Relaxed structures from a DFT study of an adlayer of NH2 on Mo/Si-terminated tetragonal MoSi2(110)

They can include metastable forms and reference structures, such as a clean host or a free molecule. Learned potentials proposed many of the starting structures, and made any amorphous part.

A slab (H38Mo28N19Si56), relaxed in rev-vdW-DF2 with the first 42 atoms held:
141
Lattice="12.0174 0 0 -6.0044 10.4182 0 0 0 22.5" pbc="T T F"
Si 10.746 0.245 6
Mo 8.155 0.744 6
Si 5.564 1.243 6
Si 3.021 1.733 6
Mo 0.43 2.232 6
Si 9.857 2.732 6
Si 7.314 3.222 6
Mo 4.723 3.721 6
Si 2.132 4.22 6
Si -0.411 4.71 6
Mo -3.002 5.209 6
Si 6.424 5.708 6
Si 3.881 6.198 6
Mo 1.29 6.697 6
Si -1.301 7.197 6
Si -3.844 7.686 6
Mo 5.583 8.186 6
Si 2.992 8.685 6
Si 0.449 9.175 6
Mo -2.142 9.674 6
Si -4.733 10.173 6
Mo 0 0 8.274
Si 9.426 0.499 8.274
Si 6.884 0.989 8.274
Mo 4.293 1.488 8.274
Si 1.702 1.988 8.274
Si -0.841 2.477 8.274
Mo 8.585 2.977 8.274
Si 5.994 3.476 8.274
Si 3.451 3.966 8.274
Mo 0.86 4.465 8.274
Si -1.731 4.964 8.274
Si 7.744 5.454 8.274
Mo 5.153 5.953 8.274
Si 2.562 6.452 8.274
Si 0.019 6.942 8.274
Mo -2.572 7.441 8.274
Si 6.854 7.941 8.274
Si 4.312 8.431 8.274
Mo 1.721 8.93 8.274
Si -0.871 9.429 8.274
Si -3.413 9.919 8.274
Mo 0.429 2.234 10.448
Mo -2.161 9.665 10.428
Si 10.765 0.289 10.529
Mo 8.172 0.753 10.495
Si 2.127 4.167 10.508
Mo -2.999 5.23 10.524
Si 6.444 5.709 10.522
Mo 1.279 6.692 10.513
Mo 5.585 8.169 10.512
Si 0.49 9.191 10.5
Si 5.596 1.244 10.61
Si 2.991 1.691 10.578
Si 7.365 3.202 10.605
Mo 4.754 3.743 10.552
Si -0.435 4.67 10.59
Si 3.886 6.197 10.554
Si -1.318 7.194 10.558
Si -3.842 7.734 10.557
Si 2.987 8.692 10.564
Si 9.89 2.74 10.694
Si -4.703 10.223 10.663
Si -0.874 9.464 12.438
Si 9.37 0.473 12.698
Mo 4.249 1.456 12.749
Si 6.047 3.403 12.741
Si 3.379 3.861 12.716
Mo 0.968 4.404 12.702
Si -0.082 6.747 12.749
Si 6.847 8.043 12.749
Mo 11.906 0.002 12.771
Si 7.851 5.526 12.75
Mo 5.152 6.067 12.822
Si 2.641 6.376 12.773
Mo -2.537 7.547 12.817
Si 4.178 8.475 12.794
Mo 1.686 8.798 12.835
Mo 8.54 3.035 12.954
Si 1.569 1.862 13.325
Si -0.742 2.523 13.258
Si -1.528 4.856 13.303
Si -3.823 9.629 13.922
Si 6.371 1.352 13.96
N 5.882 4.567 14.198
N 0.76 7.369 14.228
N 8.97 1.255 14.264
N 3.851 3.05 14.288
N -3.621 6.351 14.299
N 5.986 7.449 14.308
N 3.628 0.208 14.432
N 3.599 6.079 14.365
N 3.203 8.684 14.387
N 0.832 10.061 14.45
H 6.783 4.499 14.698
H 1.175 6.553 14.744
H 9.795 1.708 14.811
H 3.449 5.175 14.809
H 7.925 7.075 14.843
H 0.097 7.863 14.847
H 5.554 8.306 14.769
H -0.033 9.596 14.788
H -1.744 9.907 14.826
H 3.061 2.675 14.861
H 4.683 2.927 14.894
H 5.161 4.468 14.912
N 1.236 4.7 14.899
H -2.813 6.017 14.86
N -1.657 8.111 14.876
H 3.446 9.52 14.913
N 5.451 10.075 14.943
H 8.276 1.037 14.975
H 6.356 6.813 15.017
H 2.87 7.973 15.037
N -0.976 2.445 15.118
N 8.28 3.617 15.104
N -1.378 5.251 15.098
H 3.964 6.732 15.06
H 10.628 0.19 15.205
H 3.372 0.867 15.179
N 1.758 1.861 15.245
H -1.405 7.159 15.179
H 1.479 9.967 15.247
H 0.574 4.048 15.321
H 2.131 4.401 15.286
H 8.417 4.588 15.373
H -0.411 5.454 15.381
H 0.166 0.068 15.522
H -2.484 8.274 15.464
H -0.318 1.821 15.568
N 6.151 1.989 15.611
H -0.988 3.344 15.587
H 1.565 0.983 15.73
H 8.941 3.085 15.676
N -4.145 9.128 15.657
H 1.32 2.617 15.761
H 6.868 2.718 15.824
H -1.853 4.732 15.834
H -5.087 8.942 15.994
H 6.018 1.328 16.377
H -3.594 9.556 16.401

A slab (H38Mo28N19Si56), relaxed in rev-vdW-DF2 with the first 42 atoms held:
141
Lattice="12.0174 0 0 -6.0044 10.4182 0 0 0 22.5" pbc="T T F"
Si 10.746 0.245 6
Mo 8.155 0.744 6
Si 5.564 1.243 6
Si 3.021 1.733 6
Mo 0.43 2.232 6
Si 9.857 2.732 6
Si 7.314 3.222 6
Mo 4.723 3.721 6
Si 2.132 4.22 6
Si -0.411 4.71 6
Mo -3.002 5.209 6
Si 6.424 5.708 6
Si 3.881 6.198 6
Mo 1.29 6.697 6
Si -1.301 7.197 6
Si -3.844 7.686 6
Mo 5.583 8.186 6
Si 2.992 8.685 6
Si 0.449 9.175 6
Mo -2.142 9.674 6
Si -4.733 10.173 6
Mo 0 0 8.274
Si 9.426 0.499 8.274
Si 6.884 0.989 8.274
Mo 4.293 1.488 8.274
Si 1.702 1.988 8.274
Si -0.841 2.477 8.274
Mo 8.585 2.977 8.274
Si 5.994 3.476 8.274
Si 3.451 3.966 8.274
Mo 0.86 4.465 8.274
Si -1.731 4.964 8.274
Si 7.744 5.454 8.274
Mo 5.153 5.953 8.274
Si 2.562 6.452 8.274
Si 0.019 6.942 8.274
Mo -2.572 7.441 8.274
Si 6.854 7.941 8.274
Si 4.312 8.431 8.274
Mo 1.721 8.93 8.274
Si -0.871 9.429 8.274
Si -3.413 9.919 8.274
Mo -2.163 9.659 10.446
Mo 8.182 0.751 10.502
Si 3.029 1.673 10.53
Mo 0.422 2.226 10.488
Mo 4.749 3.734 10.542
Si 2.146 4.203 10.467
Mo 9.005 5.222 10.524
Si 6.438 5.7 10.537
Mo 1.279 6.711 10.505
Si 0.483 9.185 10.515
Si 10.769 0.256 10.555
Si 5.609 1.23 10.629
Si 9.831 2.75 10.563
Si 7.344 3.199 10.618
Si -0.445 4.727 10.554
Si 3.89 6.205 10.556
Si -1.317 7.202 10.585
Si -3.832 7.724 10.568
Mo 5.591 8.172 10.557
Si 2.98 8.693 10.576
Si -4.704 10.19 10.716
Si -0.87 9.477 12.482
Si -0.884 2.551 12.624
Mo 0.951 4.412 12.62
Si 9.389 0.503 12.749
Mo 4.227 1.443 12.737
Si 1.72 2.02 12.718
Si 3.413 3.924 12.693
Si 6.023 3.352 12.757
Si 7.856 5.489 12.796
Si 2.606 6.391 12.777
Si -0.059 6.712 12.796
Si 6.84 7.965 12.777
Si 4.184 8.468 12.81
Mo 11.938 0.035 12.91
Mo 5.108 6.021 12.856
Mo -2.524 7.494 12.879
Mo 1.7 8.845 12.865
Mo 8.541 3.026 12.977
Si -1.512 4.817 13.32
Si 6.33 1.381 14.049
Si -3.803 9.425 14.014
N 5.814 4.482 14.213
N 0.721 7.461 14.249
N 9.207 1.36 14.335
N 1.001 1.466 14.26
N 3.644 2.971 14.26
N 5.976 7.385 14.333
N 3.506 0.205 14.44
N 3.501 6.025 14.422
N -3.587 6.273 14.352
N 3.219 8.666 14.39
N 0.944 10.142 14.511
H 2.703 3.171 14.726
H 6.709 4.385 14.747
N 1.351 4.253 14.841
H 3.183 5.135 14.832
H 1.319 6.866 14.829
H -0.021 7.924 14.831
H 5.544 8.239 14.817
H 1.602 0.995 14.937
H 10.021 1.76 14.894
H 0.276 1.956 14.929
H 5.059 4.34 14.884
H -2.809 5.848 14.918
H 7.971 6.968 14.942
H 3.51 9.471 14.939
H 0.127 9.654 14.915
H -1.8 10.001 14.88
H 8.47 1.213 15.025
H 4.382 2.874 14.982
H 6.382 6.748 15.022
H 2.976 7.92 15.037
N -1.65 8.024 14.977
H 3.285 0.92 15.145
N 8.216 3.596 15.122
N -1.394 5.005 15.111
H 3.95 6.593 15.144
N 5.412 9.935 15.053
H 10.639 0.136 15.289
H 0.688 3.638 15.323
H -0.433 5.266 15.339
H -1.44 7.068 15.302
H 1.642 10.116 15.268
H 8.45 4.538 15.419
H 1.372 5.112 15.402
H -1.555 4.098 15.564
H -2.443 8.242 15.593
H -5.862 10.358 15.605
N 6.015 1.997 15.702
H 8.815 3.02 15.726
N -4.14 8.999 15.747
H 6.717 2.725 15.941
H 6.923 8.815 16.048
N -0.81 2.292 16.148
H 5.956 1.305 16.451
H -3.684 9.567 16.463
H -0.746 1.469 16.761
H -0.649 3.067 16.805
